Relaxed structures: Fm-3m K2O(111) on Fm-3m Na2S(111)

1 cell of K2O(111) on 1 of Na2S(111), with [1-10] along [10-1]; the film is strained by +2.3% and +2.3% in the plane and −2.1% along its normal. The learned potential PET-MAD placed the film on the substrate, for up to three pairs of terminations. DFT then relaxed up to 6 Å on each side of the interface, with the rest of the substrate held and the rest of the film rigid, and the same atoms of each slab alone.

The interface (10 K, 10 Na, 5 O and 5 S atoms), relaxed in r2SCAN+rVV10:
30
Lattice="4.5791 0 0 -2.2896 3.9656 0 0 0 48" pbc="T T F"
Na 2.295 1.322 6.83
S 0.008 2.645 7.683
Na 0.011 0.006 8.66
Na -0.006 2.64 10.512
S 0 0 11.444
Na 2.29 1.322 12.378
Na 0 0 14.248
S 2.29 1.322 15.182
Na 0 2.644 16.117
Na 2.29 1.322 17.986
S -0.001 2.644 18.918
Na 4.578 0 19.876
Na -0.002 2.642 21.68
S 2.287 3.964 22.716
Na 2.287 1.321 23.696
K -0.005 2.647 25.15
O 2.286 1.322 25.989
K 2.286 3.964 26.79
K 2.285 1.323 28.643
O 2.284 3.965 29.5
K -0.006 2.643 30.37
K 2.283 3.965 32.175
O -0.006 2.642 33.062
K 2.283 1.321 33.95
K -0.006 2.643 35.755
O 2.285 1.318 36.626
K 2.28 3.961 37.501
K 2.286 1.317 39.313
O 2.28 3.956 40.187
K -0.004 2.634 41.196

The slab of Fm-3m Na2S(111) alone (10 Na and 5 S atoms), relaxed in r2SCAN+rVV10:
15
Lattice="4.5791 0 0 -2.2896 3.9656 0 0 0 30.24" pbc="T T F"
Na 2.295 1.322 6.782
S 0.008 2.645 7.635
Na 0.011 0.006 8.612
Na -0.006 2.64 10.464
S 0 0 11.396
Na 2.29 1.322 12.331
Na 0 0 14.2
S 2.29 1.322 15.135
Na 0 2.644 16.069
Na 2.29 1.322 17.939
S -0.003 2.641 18.864
Na 4.577 0.002 19.8
Na -0.012 2.646 21.643
S 4.566 0.002 22.621
Na 2.274 1.325 23.458

The strained slab of Fm-3m K2O(111) alone (10 K and 5 O atoms), relaxed in r2SCAN+rVV10:
15
Lattice="4.5791 0 0 -2.2896 3.9656 0 0 0 30.24" pbc="T T F"
K -0.007 2.644 7.036
O 2.283 1.321 7.991
K 2.282 3.964 8.858
K 2.281 1.32 10.672
O 2.282 3.965 11.548
K -0.008 2.642 12.427
K 2.281 3.964 14.232
O -0.008 2.642 15.118
K 2.281 1.32 16.007
K -0.008 2.642 17.811
O 2.283 1.317 18.683
K 2.278 3.96 19.557
K 2.284 1.316 21.37
O 2.277 3.956 22.244
K -0.007 2.633 23.253
